Relaxed point defects in MgHgTe2 (R3m)

Each is one defect in a periodic cell, named by the atoms that it adds and removes. Nearby atoms may have rearranged, and its site needn't be the most stable one. Unless it was free, the lattice is the bulk crystal's, which may come from another functional.

One interstitial Mg atom (Hg12Mg13Te24), loosely relaxed in r2SCAN+rVV10:
49
Lattice="-9.197 2.6549 -7.4349 -2.2992 -9.2923 -7.4349 -11.4962 1.3275 7.4349" pbc="T T T"
Hg -11.486 -3.872 -11.033
Te -9.258 -5.37 -10.08
Te -13.764 -5.287 -10.149
Te -11.338 -1.303 -9.921
Mg -18.403 -5.313 -7.374
Mg -13.763 -5.278 -7.355
Mg -9.152 -5.291 -7.297
Mg -22.915 -5.237 -7.339
Mg -11.291 -1.375 -7.154
Mg -16.21 -1.386 -7.039
Te -16.076 -6.65 -6.633
Te -13.741 -2.613 -6.55
Te -11.425 1.367 -6.639
Te -11.472 -6.599 -6.494
Te -6.831 -6.581 -6.464
Te -18.526 -2.717 -6.392
Te -9.005 -2.685 -6.325
Hg -4.788 -3.556 -5.102
Hg -16.108 -6.858 -3.823
Hg -11.443 1.424 -3.847
Hg -11.45 -6.576 -3.663
Hg -13.889 -2.691 -3.698
Hg -16.124 1.27 -3.694
Hg -6.897 -6.674 -3.604
Hg -6.832 1.267 -3.622
Hg -18.476 -2.69 -3.547
Hg -9.204 -2.563 -3.468
Te -13.687 0.045 -2.968
Te -16.158 -4.195 -2.943
Te -18.534 0.047 -2.875
Te -9.23 -8.023 -2.731
Te -11.558 -3.944 -2.706
Te -4.588 -0.183 -2.711
Te -9.22 0.097 -2.686
Mg -4.718 -2.972 -2.579
Te -7.178 -4.151 -2.345
Te -16.047 -1.278 -0.369
Mg -16.063 -4.06 -0.17
Mg -13.692 0.068 -0.177
Mg -18.421 0.072 -0.066
Mg -11.524 -3.973 0.082
Mg -9.173 0.041 0.105
Mg -4.56 0.079 0.074
Te -11.512 -1.288 0.828
Te -6.864 -1.299 0.887
Te -13.818 -5.246 0.975
Te -18.37 2.65 0.956
Hg -11.533 -1.19 3.633
Te -11.46 1.384 4.727

One interstitial Mg atom (Hg12Mg13Te24, charge +1, atomic moments summing to 0.6 μB), relaxed in r2SCAN+rVV10:
49
Lattice="-9.197 2.6549 -7.4349 -2.2992 -9.2923 -7.4349 -11.4962 1.3275 7.4349" pbc="T T T"
Mg -11.498 -6.613 -14.785
Hg -11.298 -4.035 -10.922
Te -13.783 -5.356 -10.137
Te -9.045 -5.342 -10.115
Mg -16.107 -1.286 -7.366
Mg -11.51 -1.288 -7.379
Mg -6.931 -1.28 -7.38
Mg -18.4 -5.279 -7.329
Mg -13.798 -5.277 -7.338
Mg -9.2 -5.26 -7.317
Te -18.408 -2.612 -6.562
Te -13.803 -2.615 -6.566
Te -16.098 -6.608 -6.544
Te -11.494 -6.598 -6.533
Te -6.905 -6.618 -6.51
Te -9.218 -2.606 -6.532
Te -11.494 1.356 -6.533
Hg -4.565 -5.318 -4.576
Hg -16.072 -6.641 -3.719
Hg -11.523 -6.548 -3.715
Hg -18.332 -2.551 -3.748
Hg -13.777 -2.612 -3.742
Hg -9.267 -2.586 -3.7
Mg -4.644 -2.536 -3.717
Hg -16.073 1.322 -3.716
Hg -11.494 1.284 -3.72
Hg -6.878 1.312 -3.695
Hg -7.038 -6.683 -3.526
Te -16.082 -3.967 -2.823
Te -9.308 -7.989 -2.695
Te -11.523 -3.934 -2.713
Te -6.931 -3.885 -2.731
Te -2.315 -3.868 -2.742
Te -13.801 0.013 -2.734
Te -9.186 0.042 -2.708
Te -4.575 0.004 -2.714
Te -18.408 0.052 -2.735
Mg -16.093 -3.948 -0.074
Mg -11.506 -3.926 0.08
Mg -13.78 0.044 0.053
Mg -9.197 0.038 0.087
Mg -4.596 0.018 0.078
Te -13.78 -5.287 0.936
Te -16.105 -1.257 0.885
Te -11.498 -1.281 0.902
Te -6.9 -1.291 0.901
Te -18.398 2.688 0.919
Hg -11.458 -1.238 3.728
Te -11.486 1.381 4.725
